Relaxed structures: P42/mnm SnO2(101) on R-3m Sr3V2O8(0001)

2 cells of SnO2(101) on 2 of Sr3V2O8(0001), with [10-1] along [1-210]; the film is strained by +1.7% and −2.7% in the plane and +0.4% along its normal. The learned potential PET-MAD placed the film on the substrate, for up to three pairs of terminations. DFT then relaxed up to 6 Å on each side of the interface, with the rest of the substrate held and the rest of the film rigid, and the same atoms of each slab alone.

The strained slab of P42/mnm SnO2(101) alone (56 O and 28 Sn atoms), relaxed in r2SCAN+rVV10:
84
Lattice="5.5787 0 0 0 9.6626 0 0 0 30.72" pbc="T T F"
O 1.648 3.156 6.56
O 4.437 3.849 6.559
O 1.648 7.988 6.559
O 4.438 8.68 6.559
Sn 3.269 2.466 7.42
Sn 0.48 4.539 7.419
Sn 3.269 7.297 7.419
Sn 0.48 9.371 7.419
O 2.169 0.781 8.107
O 4.958 1.392 8.107
O 2.169 5.613 8.107
O 4.958 6.224 8.107
O 3.444 3.201 9.303
O 0.654 3.804 9.303
O 3.444 8.033 9.303
O 0.654 8.635 9.302
Sn 5.115 2.264 10.026
Sn 2.325 4.74 10.026
Sn 5.115 7.096 10.026
Sn 2.325 9.572 10.026
O 3.981 0.789 10.834
O 1.192 1.384 10.833
O 3.981 5.62 10.834
O 1.191 6.216 10.834
O 5.235 3.205 11.883
O 2.441 3.8 11.882
O 5.235 8.036 11.883
O 2.441 8.631 11.882
Sn 1.299 2.297 12.69
Sn 4.089 4.712 12.691
Sn 1.299 7.128 12.69
Sn 4.089 9.543 12.691
O 0.159 0.791 13.501
O 2.944 1.388 13.498
O 0.159 5.622 13.501
O 2.944 6.219 13.498
O 4.186 3.8 14.549
O 4.186 8.631 14.549
O 1.4 3.205 14.551
O 1.4 8.036 14.551
Sn 3.043 2.297 15.358
Sn 0.255 4.712 15.359
Sn 3.043 7.128 15.358
Sn 0.255 9.543 15.359
O 1.903 0.791 16.169
O 4.688 1.388 16.166
O 1.903 5.622 16.169
O 4.688 6.219 16.166
O 3.144 3.205 17.219
O 0.351 3.8 17.217
O 3.144 8.036 17.219
O 0.351 8.631 17.217
Sn 4.787 2.297 18.026
Sn 1.999 4.712 18.027
Sn 4.787 7.128 18.026
Sn 1.999 9.543 18.027
O 3.647 0.791 18.837
O 0.853 1.388 18.834
O 3.647 5.622 18.837
O 0.853 6.219 18.834
O 4.899 3.203 19.883
O 2.106 3.805 19.883
O 4.899 8.034 19.883
O 2.106 8.636 19.883
Sn 0.973 2.325 20.695
Sn 3.763 4.68 20.694
Sn 0.973 7.157 20.695
Sn 3.763 9.511 20.694
O 5.432 0.783 21.413
O 2.646 1.394 21.41
O 5.432 5.614 21.413
O 2.646 6.226 21.41
O 1.135 3.197 22.614
O 3.921 3.812 22.614
O 1.135 8.028 22.614
O 3.921 8.643 22.614
Sn 0.038 0.05 23.303
Sn 2.83 2.123 23.302
Sn 0.038 4.881 23.303
Sn 2.83 6.954 23.302
O 1.661 0.738 24.168
O 4.453 1.436 24.17
O 1.661 5.57 24.168
O 4.453 6.268 24.17
